Relaxed surfaces of Ag2MgSiTe4 (I-4)

Miller indices refer to the conventional cell with roughly a = 6.4 Å, c = 12.1 Å. A slab's termination, or an adsorbate's site, needn't be the most stable one. Unless it was free, the lattice is the bulk crystal's, which may come from another functional.

A (001) slab (12 Ag, 6 Mg, 6 Si and 24 Te atoms), relaxed in r2SCAN+rVV10 with the first 28 atoms held:
48
Lattice="8.9747 0 0 0 8.9747 0 0 0 32.7215" pbc="T T F"
Te 6.901 0.01 11.701
Te 2.413 4.497 11.701
Te 6.561 4.478 11.701
Te 2.074 8.965 11.701
Mg 2.244 2.244 13.307
Ag 6.731 2.244 13.307
Ag 2.244 6.731 13.307
Mg 6.731 6.731 13.307
Te 4.497 2.074 14.913
Te 8.965 2.413 14.913
Te 0.01 6.561 14.913
Te 4.478 6.901 14.913
Ag 0 0 16.361
Si 4.487 0 16.361
Si 0 4.487 16.361
Ag 4.487 4.487 16.361
Te 2.413 0.01 17.808
Te 2.074 4.478 17.808
Te 6.901 4.497 17.808
Te 6.561 8.965 17.808
Ag 2.244 2.244 19.414
Mg 6.731 2.244 19.414
Mg 2.244 6.731 19.414
Ag 6.731 6.731 19.414
Te 0.01 2.074 21.02
Te 4.478 2.413 21.02
Te 4.497 6.561 21.02
Te 8.965 6.901 21.02
Ag 6.731 6.731 8.537
Te 0.129 1.982 8.665
Te 4.358 2.506 8.665
Te 4.147 6.506 8.665
Te 0.341 6.956 8.665
Mg 6.731 2.244 9.879
Ag 0.061 4.51 10.07
Ag 4.426 8.952 10.07
Si 4.393 4.525 10.171
Si 0.095 8.937 10.171
Ag 0.808 4.503 22.366
Ag 3.679 8.959 22.366
Si 0.038 0.004 22.494
Si 4.449 4.484 22.494
Te 6.57 0.03 23.491
Te 6.892 4.457 23.491
Te 1.691 0.03 24.26
Te 2.796 4.457 24.26
Mg 6.731 6.731 24.747
Ag 6.731 2.244 24.866

A (102) slab (16 Ag, 8 Mg, 8 Si and 32 Te atoms), relaxed in r2SCAN+rVV10 with the first 19 atoms held:
64
Lattice="6.346 0 0 0 17.6148 0 0 0 30.0821" pbc="T T F"
Te 4.646 10.804 11.881
Te 1.46 4.177 13.801
Ag 3.173 1.949 13.936
Mg 3.173 6.352 13.936
Te 1.7 8.7 13.905
Si 3.173 10.756 13.936
Ag 3.173 15.16 13.936
Te 1.713 12.821 13.958
Te 1.473 17.325 14.081
Te 4.633 10.698 16.001
Ag 0 4.066 16.136
Ag 0 8.47 16.136
Mg 0 12.873 16.136
Te 4.873 15.222 16.105
Si 0 17.277 16.136
Te 4.887 1.728 16.158
Te 4.646 6.231 16.281
Te 1.46 17.219 18.201
Te 1.7 4.128 18.306
Te 4.548 2.218 6.598
Te 4.793 6.686 7.279
Te 4.906 10.745 7.32
Te 4.385 15.374 7.327
Ag 5.803 0.132 7.898
Mg 5.794 4.104 7.943
Si 5.93 8.666 8.127
Ag 5.813 13.227 8.101
Ag 3.771 1.947 9.163
Te 1.632 8.621 9.458
Mg 3.178 11.025 9.528
Si 3.156 15.397 9.466
Te 1.762 17.515 9.498
Ag 3.183 6.216 9.598
Te 1.699 13.308 9.614
Te 1.548 3.998 9.703
Te 4.596 15.357 11.584
Te 4.834 2.182 11.697
Si 0.04 4.178 11.726
Ag 0.019 8.647 11.722
Mg 0.044 17.479 11.673
Te 4.937 6.277 11.765
Ag 6.259 13.112 11.767
Mg 3.18 1.79 18.304
Si 3.183 6.201 18.349
Ag 3.111 10.479 18.312
Te 1.615 8.182 18.389
Ag 3.166 14.982 18.362
Te 1.481 12.719 18.483
Te 4.865 10.54 20.436
Te 4.533 6.193 20.482
Si 6.286 12.608 20.512
Te 5.003 14.826 20.46
Ag 0.136 4.231 20.592
Te 4.616 1.719 20.711
Ag 0.13 17.202 20.672
Mg 0.165 8.257 20.83
Mg 2.594 14.757 21.684
Si 2.565 1.553 22.073
Ag 2.3 5.899 22.124
Ag 2.651 10.195 22.054
Te 1.24 12.612 22.639
Te 1.383 3.455 22.974
Te 1.7 17.057 22.98
Te 1.337 8.153 23.226
